Relaxed structures from a DFT study of these cases:
- an O vacancy near the interface of amorphous Al2O3 on amorphous In3GaZn2O8
- an O vacancy with 2 N in place of 2 O beside it near the interface of amorphous Al2O3 on amorphous In3GaZn2O8

They can include metastable forms and reference structures, such as a clean host or a free molecule. Learned potentials proposed many of the starting structures, and made any amorphous part.

A periodic cell (Al52Ga10In30N2O155Zn20, charge +3, net moment 1 μB), relaxed in HSE06:
269
Lattice="11 0 0 0 11 0 0 0 26.1985" pbc="T T T"
O 0.313 10.045 0.212
O 7.528 9.457 0.259
In 8.221 3.519 0.392
O 5.412 7.128 0.367
In 2.555 3.712 0.627
Zn 3.613 0.314 0.737
Zn 6.917 0.231 0.769
O 9.185 5.18 0.988
Ga 5.694 5.288 0.977
O 6.031 3.233 1.101
In 3.417 7.431 1.1
O 1.29 7.699 1.148
In 9.383 9.097 1.071
O 3.835 5.194 1.385
In 0.062 5.998 1.401
Zn 0.052 2.396 1.607
O 9.186 2.246 1.678
O 3.262 9.645 1.715
O 3.297 2.016 1.883
Zn 1.328 9.719 1.945
O 1.034 3.951 2.277
O 5.837 0.139 2.397
O 9.444 7.477 2.371
O 0.853 0.775 2.557
O 8.842 10.509 2.556
In 5.364 2.145 2.725
O 6.487 5.721 2.668
Zn 8.425 5.734 2.697
O 3.932 7.23 3.136
Ga 2.335 1.534 3.442
Zn 4.081 5.132 3.381
Ga 10.306 0.087 3.491
Zn 8.875 2.713 3.504
In 4.247 9.441 3.542
O 0.542 6.474 3.602
O 0.213 9.424 3.605
O 7.162 1.972 3.912
O 9.41 4.502 4.003
O 4.712 3.486 4.148
Ga 10.182 7.716 4.066
In 7.233 10.699 4.092
Zn 2.296 7.066 4.234
O 6.109 8.926 4.176
O 3.464 0.307 4.26
In 0.61 4.41 4.31
In 6.348 6.884 4.53
O 10.049 1.497 4.6
O 2.631 5.247 4.824
O 1.757 2.554 4.876
O 8.484 7.11 4.939
O 2.9 8.664 5.172
Zn 1.147 9.463 5.331
O 8.798 10.193 5.534
In 6.305 2.85 5.593
O 6.804 4.967 5.662
O 6.296 0.5 5.91
O 10.777 8.09 5.866
Zn 4.282 0.513 5.983
In 8.904 4.986 6.026
In 3.101 3.843 6.17
O 0.048 4.805 6.316
O 5.147 6.927 6.268
In 9.137 1.061 6.44
Zn 1.181 1.534 6.489
O 4.493 2.382 6.569
In 8.792 8.391 6.688
O 8.125 2.952 6.763
O 1.228 10.606 6.825
Zn 0.296 6.559 7.033
In 3.807 8.24 7.027
Zn 5.816 5.428 7.289
O 10.645 1.781 7.587
O 9.268 6.444 7.621
O 4.271 10.289 7.568
O 2.132 2.807 7.737
O 7.106 8.803 7.803
O 1.688 7.754 7.854
In 6.397 10.822 7.919
O 4.156 4.664 8.112
Ga 0.874 9.469 8.18
O 8.326 0.538 8.348
In 4.071 2.513 8.677
O 5.955 1.7 8.813
In 7.739 2.734 8.863
O 10.152 9.231 8.878
In 0.386 3.031 8.982
O 6.785 4.881 8.968
O 4.254 7.97 9.109
Zn 8.626 5.599 9.258
In 6.394 8.023 9.527
O 9.459 3.83 9.678
In 3.853 10.141 9.704
Zn 2.215 7.48 9.765
O 1.771 9.704 9.792
O 3.209 1.148 10.031
In 4.772 5.217 10.043
O 5.957 10.004 10.137
In 9.282 10.997 10.055
O 8.42 7.29 10.347
O 1.714 3.668 10.448
Ga 10.123 8.068 10.37
O 10.791 1.358 10.468
O 0.478 6.897 10.638
Zn 1.459 0.431 10.706
O 4.714 3.279 10.784
O 8.007 1.665 10.874
O 3.15 6.299 11.029
O 5.924 6.626 11.125
Ga 3.015 2.678 11.493
Zn 6.296 2.417 11.635
O 9.796 9.502 11.592
In 9.586 2.704 11.713
In 1.391 5.275 11.795
O 3.645 9.503 11.911
Zn 7.565 7.322 12.099
Zn 5.554 10.346 12.053
In 4.387 7.521 12.263
O 2.084 1.284 12.355
O 10.635 4.229 12.55
O 5.342 1.1 12.736
O 2.976 4.071 12.747
O 6.183 8.658 12.817
N 7.448 3.322 13.171
Ga 9.949 8.99 13.386
O 10.123 1.521 13.489
O 8.593 7.715 13.649
O 0.639 8.345 13.748
In 2.506 9.476 13.68
Ga 0.968 1.421 13.756
O 3.407 7.564 14.017
O 1.112 5.581 14.169
N 7.373 2.541 14.34
Al 0.044 4.197 14.253
Ga 5.944 1.262 14.419
Zn 3.094 4.421 14.522
Al 7.984 4.228 14.705
In 7.041 8.771 14.7
O 1.369 10.907 14.657
O 1.131 2.923 14.797
O 9.428 9.97 14.907
Al 0.792 7.086 14.997
O 6.428 10.649 15.142
In 9.277 1.115 15.349
O 9.616 4.335 15.273
O 7.32 5.673 15.445
O 3.161 9.414 15.743
O 4.031 5.786 15.863
O 10.254 7.331 15.883
Al 3.651 7.666 15.873
O 5.65 7.703 15.976
O 5.244 1.619 16.11
Al 8.734 6.53 16.344
O 1.95 6.978 16.288
O 3.02 3.621 16.376
Al 5.714 5.87 16.418
Al 9.859 9.038 16.379
Al 1.931 10.529 16.366
O 10.509 2.14 16.748
Al 1.308 2.683 16.664
O 8.149 8.276 16.708
Al 2.371 5.317 16.846
Al 6.252 0.297 16.909
O 8.094 0.423 16.912
O 2.156 1.17 16.916
O 0.359 9.758 16.995
Al 4.526 2.92 17.078
O 0.715 4.426 17.051
O 5.756 4.208 17.187
Al 9.905 3.81 17.252
O 8.175 3.066 17.544
O 8.955 5.358 17.615
Al 6.476 8.235 17.587
O 5.563 9.822 17.573
O 3.923 7.729 17.94
O 6.636 6.388 17.953
Al 7.316 4.531 18.067
O 2.617 10.254 18.229
Al 8.086 1.503 18.314
Al 4.098 9.391 18.437
O 6.403 1.112 18.631
O 4.077 2.192 18.579
O 2.593 5.367 18.573
Al 0.892 9.637 18.745
Al 2.535 1.155 18.795
O 1.426 2.642 18.763
O 10.199 3.565 19.119
Al 2.82 7.005 19.144
Al 1.137 4.427 19.174
O 1.4 8.026 19.272
O 6.794 8.444 19.313
O 10.19 9.13 19.281
O 0.8 0.288 19.525
O 9.303 0.987 19.457
Al 10.877 1.931 19.509
O 0.073 5.803 19.494
O 7.523 4.73 19.827
Al 7.223 6.752 19.758
Al 5.103 1.572 19.922
Al 9.458 5.069 19.942
Al 10.673 7.473 19.96
O 8.933 6.829 20.053
O 4.496 9.378 20.173
Al 9.43 10.38 20.248
O 3.389 0.815 20.43
Al 6.277 9.7 20.497
O 3.509 6.751 20.746
O 1.824 4.31 20.944
O 5.983 6.321 20.939
O 5.916 2.847 20.967
O 7.951 10.036 21.016
O 5.83 0.39 21.124
O 0.403 1.957 21.244
Al 6.156 4.583 21.336
Al 0.869 0.242 21.457
O 1.9 9.805 21.477
Al 3.625 10.308 21.466
O 9.839 4.65 21.624
Al 2.909 5.452 21.747
O 0.088 7.451 21.68
O 10.316 10.488 21.742
Al 4.898 7.464 21.811
Al 1.316 3.103 22.122
O 6.155 8.751 22.073
Al 6.573 1.655 22.238
O 4.345 4.542 22.289
Al 1.624 8.173 22.416
Al 0.066 5.774 22.545
O 3.522 8.474 22.614
O 8.19 2.326 22.684
Al 7.589 9.578 22.681
O 7.171 4.844 22.833
O 1.845 6.332 22.841
O 2.699 2.392 23
Al 8.83 4.146 22.999
O 4.008 10.974 23.163
O 0.983 0.421 23.378
O 0.606 4.073 23.355
Al 10.428 10.029 23.43
O 7.035 0.093 23.497
Al 4.124 3.286 23.492
O 8.979 8.911 23.505
O 5.559 2.262 23.643
O 5.049 6.735 23.578
Al 2.626 0.814 23.816
O 9.728 5.873 23.755
O 0.71 8.841 23.881
Al 6.463 5.825 24.139
Al 4.07 8.078 24.241
Al 8.579 1.566 24.256
Al 5.408 10.922 24.278
Al 9.187 7.373 24.425
O 9.833 0.347 24.573
O 9.347 3.353 24.622
O 7.464 7.152 24.791
O 5.328 9.214 24.821
Al 0.073 3.81 24.986
O 3.983 3.344 25.266
Al 0.533 0.571 25.362
O 2.754 8.011 25.351
O 2.35 0.496 25.484
O 6.421 4.658 25.466
O 7.441 1.812 25.609
Al 5.675 2.598 25.554
Al 0.954 8.395 25.632
O 5.179 0.788 25.818
O 10.21 7.747 25.796
Al 6.484 8.263 25.785
O 0.518 2.297 25.854
O 0.992 4.922 25.987

A periodic cell (Al52Ga10In30N2O155Zn20, charge +2), relaxed in HSE06:
269
Lattice="11 0 0 0 11 0 0 0 26.1985" pbc="T T T"
O 1.051 4.871 0.03
O 0.415 10.109 0.222
In 8.362 3.421 0.326
O 7.604 9.371 0.268
In 2.634 3.598 0.636
O 5.64 7.037 0.616
Zn 3.627 0.257 0.692
Zn 6.914 0.121 0.772
O 9.329 5.084 1.018
Ga 5.796 5.139 1.052
In 3.565 7.356 1.093
In 9.46 9.164 1.126
O 6.031 3.066 1.166
O 1.425 7.789 1.199
In 0.025 6.246 1.291
O 3.913 5.102 1.4
Zn 0.108 2.221 1.575
O 9.245 2.163 1.688
O 3.37 9.598 1.672
O 3.413 1.909 1.804
Zn 1.427 9.719 2.005
O 9.529 7.478 2.408
O 5.998 10.909 2.488
O 1.377 3.33 2.587
O 0.936 0.608 2.668
O 6.648 5.531 2.739
Zn 8.579 5.626 2.707
O 8.959 10.437 2.705
In 5.35 1.964 2.799
O 4.09 7.14 3.131
Ga 2.339 1.69 3.392
Zn 4.107 5.034 3.383
In 4.414 9.512 3.433
Zn 8.932 2.578 3.509
O 0.617 6.403 3.606
Ga 10.427 10.976 3.668
O 0.319 9.313 3.793
O 7.188 1.881 3.907
O 9.477 4.381 4.013
O 3.809 0.519 4.085
O 4.75 3.419 4.209
Zn 2.448 7.024 4.236
Ga 10.288 7.662 4.151
In 7.355 10.628 4.217
In 0.655 4.322 4.3
In 6.462 6.694 4.485
O 6.06 8.9 4.584
O 10.044 1.397 4.724
O 2.619 5.157 4.784
O 8.591 7.088 4.939
O 3.126 8.698 5.04
O 1.909 2.307 5.102
Zn 1.371 9.322 5.449
In 6.459 2.82 5.616
O 8.908 10.033 5.628
Zn 4.507 0.736 5.836
O 6.919 4.849 5.771
O 6.648 0.598 6.098
In 3.211 3.794 6.142
In 8.963 4.774 6.068
O 5.207 6.619 6.125
O 10.985 7.945 6.097
O 0.053 4.481 6.312
In 4.754 8.53 6.487
In 9.113 0.927 6.563
Zn 1.393 1.259 6.674
O 4.693 2.471 6.731
In 8.693 8.259 6.774
O 8.277 2.853 6.866
Zn 0.203 6.19 7.058
O 1.563 10.15 7.155
O 4.479 10.455 7.236
Zn 5.883 5.327 7.46
O 9.175 6.302 7.576
O 6.781 8.73 7.686
O 10.831 1.279 7.783
O 2.176 2.81 7.763
O 4.028 4.795 8.036
Ga 0.733 8.687 8.07
In 6.44 10.866 8.158
O 1.293 6.964 8.378
O 3.921 8.065 8.49
O 8.444 0.504 8.61
O 9.89 8.941 8.568
In 4.112 2.683 8.799
In 3.242 10.08 8.893
In 7.907 2.734 8.979
In 0.575 3.032 8.998
O 6.018 1.732 9.071
O 6.967 4.751 9.079
Zn 8.809 5.566 9.335
In 3.058 6.227 9.29
In 10.352 10.948 9.422
O 9.744 3.785 9.489
In 5.855 7.994 9.523
O 3.152 0.989 9.57
O 1.214 9.64 9.681
O 5.381 9.974 9.923
Ga 9.335 8.278 10.239
O 7.683 7.517 10.302
O 1.913 4.358 10.391
O 0.226 1.478 10.528
O 4.868 6.461 10.588
O 4.639 3.341 10.755
O 9.94 6.603 10.829
Zn 5.995 4.833 10.896
Zn 2.091 0.835 11.118
Zn 5.967 1.853 11.071
O 7.844 2.299 11.066
O 2.188 7.052 11.158
O 9.799 9.705 11.311
In 0.642 5.645 11.543
Zn 1.359 8.81 11.468
In 9.721 2.353 11.724
Zn 4.917 10.23 11.745
Ga 3.133 3.675 11.811
O 2.844 10.141 11.855
Zn 8.202 6.582 12.056
O 10.548 4.048 12.401
O 2.284 2.178 12.469
N 7.244 4.967 12.463
In 3.86 6.816 12.514
O 5.319 0.93 12.602
O 3.805 4.867 12.942
O 5.029 8.642 12.937
O 8.3 8.127 13.223
Ga 9.809 9.26 13.191
O 0.505 8.536 13.269
O 10.322 1.301 13.421
O 0.859 5.787 13.653
Ga 1.135 1.629 13.795
In 3.051 9.69 13.841
Al 10.94 4.384 14.083
O 2.825 7.647 14.147
Ga 6.071 1.333 14.187
Al 7.761 4.416 14.187
In 6.631 8.614 14.316
N 7.591 2.502 14.391
O 1.713 0.1 14.6
Al 0.992 7.241 14.605
O 0.908 3.122 14.819
O 9.398 4.834 14.784
O 9.508 10.08 14.838
O 6.447 10.6 14.838
In 9.219 1.162 15.29
O 7.162 5.704 15.268
O 10.314 7.376 15.434
O 5.306 1.588 15.937
Al 8.899 6.301 15.927
O 5.654 7.744 15.926
O 3.224 9.443 15.893
O 4.015 5.886 16.03
Al 3.466 7.609 16.024
O 1.771 6.836 16.199
Al 9.877 8.944 16.165
Al 5.712 5.883 16.373
Al 1.903 10.578 16.358
Al 6.229 0.137 16.536
O 2.949 3.53 16.453
Al 1.239 2.761 16.605
O 8.282 8.139 16.581
O 10.377 2.188 16.702
Al 2.436 5.226 16.702
O 7.938 0.442 16.88
Al 4.524 2.907 16.931
O 0.36 9.718 16.918
O 1.969 1.198 16.964
O 5.772 4.183 17.125
O 0.594 4.366 17.184
O 8.886 5.233 17.371
Al 6.677 8.237 17.449
O 5.593 9.803 17.445
Al 9.824 3.697 17.503
O 8.079 2.96 17.869
O 6.612 6.409 17.95
O 3.788 7.787 17.898
Al 7.293 4.54 18.048
O 2.626 10.31 18.245
Al 4.12 9.423 18.339
Al 7.994 1.319 18.415
O 4.239 2.025 18.428
O 2.538 5.356 18.484
Al 0.845 9.647 18.693
Al 2.551 1.185 18.752
O 1.438 2.628 18.904
Al 2.693 6.99 19.014
O 6.506 0.636 19.12
Al 1.114 4.438 19.117
O 1.338 8.048 19.235
O 6.913 8.545 19.216
O 10.178 3.549 19.299
O 10.176 9.124 19.302
O 9.367 0.952 19.448
O 0.03 5.794 19.543
O 0.804 0.236 19.605
Al 10.916 1.914 19.627
Al 7.25 6.82 19.708
O 7.54 4.812 19.841
Al 5.107 1.563 19.929
Al 10.684 7.485 19.995
Al 9.455 5.088 20.119
O 4.582 9.383 20.132
O 8.94 6.855 20.163
Al 6.431 9.983 20.276
Al 9.528 10.394 20.285
O 3.408 0.912 20.404
O 3.463 6.808 20.58
O 5.962 2.865 20.919
O 5.955 6.411 20.877
O 1.844 4.364 20.957
O 8.014 10.216 21.073
Al 6.153 4.667 21.308
Al 4.856 7.787 21.295
O 5.629 0.386 21.368
O 0.462 1.925 21.351
Al 0.979 0.202 21.501
Al 3.839 10.507 21.469
O 2.131 9.851 21.583
Al 2.999 5.51 21.667
O 0.223 7.431 21.699
O 9.836 4.673 21.809
O 10.446 10.394 21.767
O 6.216 8.786 21.934
Al 1.434 3.111 22.13
Al 6.491 1.724 22.235
O 4.41 4.559 22.202
Al 1.777 8.164 22.425
Al 0.245 5.758 22.632
O 3.694 8.28 22.61
Al 7.634 9.477 22.626
O 8.182 2.132 22.71
O 7.216 4.758 22.822
O 2.009 6.336 22.86
O 2.841 2.375 22.966
Al 8.778 3.854 22.958
O 4.04 10.889 23.29
O 1.046 0.423 23.44
O 0.801 4.067 23.413
Al 10.5 9.936 23.442
Al 4.195 3.37 23.506
O 9.045 8.811 23.475
O 7.101 10.92 23.63
O 5.637 2.341 23.671
Al 2.699 0.84 23.852
O 0.821 8.817 23.909
O 10.244 5.95 24.07
O 5.084 6.365 24.093
Al 8.393 1.151 24.219
Al 4.179 7.807 24.219
Al 6.617 5.661 24.253
Al 5.446 10.679 24.337
Al 9.358 7.348 24.494
O 9.848 0.23 24.564
O 9.363 3.48 24.599
O 5.428 8.989 24.831
O 7.652 7 24.851
Al 0.054 4.017 24.991
Al 0.55 0.636 25.305
O 4.059 3.32 25.282
O 2.867 7.968 25.371
O 2.371 0.643 25.524
O 7.496 1.687 25.642
Al 5.728 2.516 25.595
O 6.63 4.49 25.588
Al 1.105 8.476 25.664
O 5.244 0.66 25.811
O 0.451 2.355 25.831
Al 6.605 8.089 25.819
O 10.318 7.82 25.909

A periodic cell (Al52Ga10In30N2O155Zn20, charge +1, net moment 1 μB), relaxed in HSE06:
269
Lattice="11 0 0 0 11 0 0 0 26.1985" pbc="T T T"
O 1.039 4.864 0.033
O 0.413 10.114 0.216
In 8.355 3.438 0.325
O 7.6 9.381 0.254
In 2.633 3.601 0.639
O 5.629 7.042 0.602
Zn 3.619 0.266 0.699
Zn 6.909 0.124 0.78
O 9.3 5.114 1.014
Ga 5.781 5.142 1.051
In 3.558 7.367 1.098
In 9.455 9.185 1.118
O 6.02 3.074 1.15
O 1.421 7.792 1.182
In 0.012 6.254 1.291
O 3.897 5.114 1.396
Zn 0.111 2.228 1.578
O 9.246 2.192 1.686
O 3.353 9.604 1.671
O 3.384 1.918 1.8
Zn 1.411 9.726 2.016
O 9.505 7.5 2.385
O 5.963 10.921 2.475
O 1.369 3.341 2.611
O 0.92 0.635 2.655
O 6.612 5.543 2.734
Zn 8.54 5.66 2.707
O 8.929 10.465 2.687
In 5.333 1.97 2.779
O 4.071 7.148 3.138
Ga 2.314 1.71 3.426
Zn 4.079 5.026 3.392
Zn 8.909 2.6 3.51
O 0.598 6.411 3.54
In 4.361 9.533 3.454
Ga 10.406 10.997 3.646
O 0.301 9.341 3.76
O 7.171 1.897 3.892
O 9.433 4.408 4.004
O 3.759 0.529 4.082
Ga 10.252 7.668 4.126
O 4.736 3.406 4.166
Zn 2.419 7.033 4.233
In 7.305 10.666 4.22
In 0.609 4.364 4.278
In 6.403 6.715 4.486
O 6.004 8.932 4.594
O 10.038 1.416 4.71
O 2.594 5.165 4.78
O 8.504 7.116 4.888
O 3.058 8.71 5.048
O 1.877 2.291 5.159
Zn 1.285 9.298 5.489
In 6.388 2.841 5.595
O 8.852 10.086 5.625
Zn 4.416 0.788 5.85
O 6.869 4.87 5.776
O 6.512 0.628 6.05
O 10.876 7.931 5.967
In 8.925 4.799 6.069
O 5.141 6.649 6.126
In 3.055 3.842 6.229
O 0.03 4.577 6.268
In 4.696 8.564 6.497
In 9.147 0.96 6.564
O 4.598 2.543 6.722
In 8.666 8.301 6.737
Zn 1.37 1.268 6.777
O 8.24 2.855 6.802
Zn 0.142 6.274 7.068
O 1.5 10.155 7.182
O 4.401 10.487 7.254
Zn 5.809 5.345 7.448
O 9.118 6.375 7.537
O 6.744 8.763 7.668
O 10.79 1.294 7.868
O 2.088 2.845 7.853
O 3.944 4.844 8.055
In 6.394 10.91 8.11
Ga 0.745 8.796 8.236
O 1.265 7.048 8.367
O 8.38 0.509 8.54
O 3.907 8.096 8.524
O 9.889 8.993 8.612
In 4.071 2.712 8.815
In 7.913 2.795 8.925
O 5.987 1.781 9.014
In 3.281 10.109 8.992
O 6.892 4.778 9.053
In 0.5 3.032 9.165
O 9.692 3.953 9.274
Zn 8.707 5.662 9.299
In 3.025 6.275 9.31
In 10.194 0.036 9.539
In 5.87 8.008 9.515
O 3.116 1.025 9.616
O 1.235 9.716 9.801
O 5.396 9.993 9.927
O 7.708 7.456 10.247
Ga 9.336 8.289 10.27
O 1.89 4.342 10.446
O 4.872 6.495 10.602
O 0.082 1.524 10.663
O 4.645 3.368 10.754
O 7.886 2.205 10.92
Zn 5.994 4.858 10.914
O 9.962 6.641 10.886
Zn 5.989 1.878 11.026
Zn 1.968 0.82 11.113
O 2.175 7.035 11.172
O 9.7 9.747 11.335
In 0.613 5.606 11.57
Zn 1.418 8.813 11.552
Ga 3.151 3.657 11.836
Zn 4.959 10.287 11.756
O 2.889 10.16 11.885
Zn 8.258 6.538 12.081
In 9.424 2.259 12.171
O 10.522 3.966 12.437
O 2.342 2.141 12.475
N 7.269 4.948 12.477
In 3.866 6.812 12.516
O 5.415 0.96 12.589
O 5.056 8.658 12.947
O 3.82 4.866 12.955
O 8.328 8.109 13.206
Ga 9.818 9.289 13.211
O 0.485 8.509 13.271
O 10.472 1.064 13.477
O 0.892 5.751 13.66
Ga 1.226 1.572 13.807
In 3.225 9.704 13.871
Ga 6.316 1.38 14.113
N 7.899 2.419 14.116
Al 10.977 4.344 14.097
O 2.838 7.664 14.142
Al 7.841 4.297 14.186
In 6.684 8.601 14.308
O 1.853 0.065 14.62
Al 1.011 7.225 14.599
O 0.924 3.062 14.828
O 9.458 4.806 14.826
O 6.49 10.588 14.786
O 9.485 10.032 14.88
In 9.25 1.155 15.312
O 7.209 5.616 15.27
O 10.349 7.338 15.449
O 5.404 1.605 15.872
Al 8.932 6.251 15.932
O 5.708 7.71 15.909
O 3.3 9.405 15.936
O 4.056 5.859 16.02
Al 3.495 7.574 16.022
O 1.81 6.803 16.189
Al 9.906 8.901 16.178
Al 5.758 5.845 16.353
Al 1.959 10.539 16.363
Al 6.26 0.126 16.467
O 2.985 3.497 16.451
Al 1.267 2.728 16.619
O 8.32 8.089 16.598
Al 2.477 5.193 16.696
O 10.42 2.149 16.755
O 7.955 0.408 16.888
Al 4.576 2.865 16.894
O 0.405 9.682 16.91
O 1.998 1.163 16.967
O 5.792 4.16 17.141
O 0.626 4.345 17.18
O 8.918 5.21 17.401
Al 6.71 8.215 17.437
O 5.638 9.799 17.416
Al 9.849 3.671 17.504
O 8.104 2.935 17.883
O 6.638 6.385 17.947
O 3.832 7.755 17.9
Al 7.315 4.513 18.05
Al 4.159 9.405 18.3
O 2.657 10.284 18.252
Al 8.01 1.29 18.411
O 4.282 1.974 18.394
O 2.565 5.337 18.48
Al 2.585 1.165 18.741
Al 0.874 9.629 18.687
O 1.473 2.61 18.895
Al 2.721 6.972 19.006
Al 1.135 4.421 19.106
O 6.538 0.612 19.151
O 1.362 8.027 19.227
O 6.929 8.53 19.208
O 10.212 3.534 19.3
O 10.2 9.109 19.292
O 9.388 0.931 19.445
O 0.053 5.78 19.539
O 0.829 0.22 19.594
Al 10.941 1.893 19.603
Al 7.267 6.804 19.695
O 7.556 4.792 19.847
Al 5.131 1.544 19.918
Al 10.704 7.469 19.983
Al 9.475 5.072 20.105
O 8.958 6.839 20.15
O 4.604 9.374 20.116
Al 6.449 9.973 20.265
Al 9.542 10.373 20.277
O 3.43 0.908 20.397
O 3.477 6.796 20.579
O 5.969 2.854 20.914
O 5.97 6.401 20.867
O 1.857 4.354 20.954
O 8.03 10.196 21.072
O 0.478 1.913 21.335
Al 6.168 4.657 21.298
Al 4.871 7.779 21.286
O 5.639 0.372 21.377
Al 0.992 0.192 21.486
Al 3.858 10.498 21.458
O 2.147 9.847 21.575
Al 3.009 5.501 21.665
O 0.236 7.425 21.689
O 9.846 4.666 21.803
O 10.462 10.38 21.757
O 6.226 8.773 21.934
Al 1.436 3.103 22.123
Al 6.495 1.716 22.232
O 4.42 4.549 22.197
Al 1.787 8.159 22.419
Al 0.251 5.755 22.626
O 3.702 8.276 22.599
Al 7.638 9.473 22.627
O 8.185 2.13 22.712
O 7.223 4.756 22.818
O 2.016 6.328 22.856
O 2.842 2.367 22.961
Al 8.785 3.854 22.954
O 4.043 10.882 23.285
O 1.046 0.416 23.433
O 0.803 4.059 23.41
Al 10.511 9.938 23.435
Al 4.197 3.362 23.5
O 9.053 8.814 23.47
O 7.105 10.918 23.63
O 5.639 2.335 23.667
Al 2.7 0.829 23.844
O 0.829 8.814 23.901
O 10.244 5.957 24.056
O 5.087 6.368 24.075
Al 8.393 1.15 24.221
Al 6.618 5.664 24.244
Al 4.184 7.809 24.212
Al 5.447 10.682 24.337
Al 9.359 7.351 24.49
O 9.851 0.232 24.557
O 9.365 3.486 24.597
O 7.651 7.006 24.842
O 5.43 8.992 24.823
Al 0.059 4.003 24.989
Al 0.553 0.634 25.304
O 4.056 3.323 25.274
O 2.871 7.972 25.363
O 2.373 0.635 25.514
O 7.497 1.693 25.641
Al 5.726 2.518 25.59
O 6.625 4.498 25.579
Al 1.107 8.478 25.659
O 5.24 0.663 25.808
O 0.453 2.35 25.828
Al 6.604 8.093 25.814
O 10.315 7.832 25.9
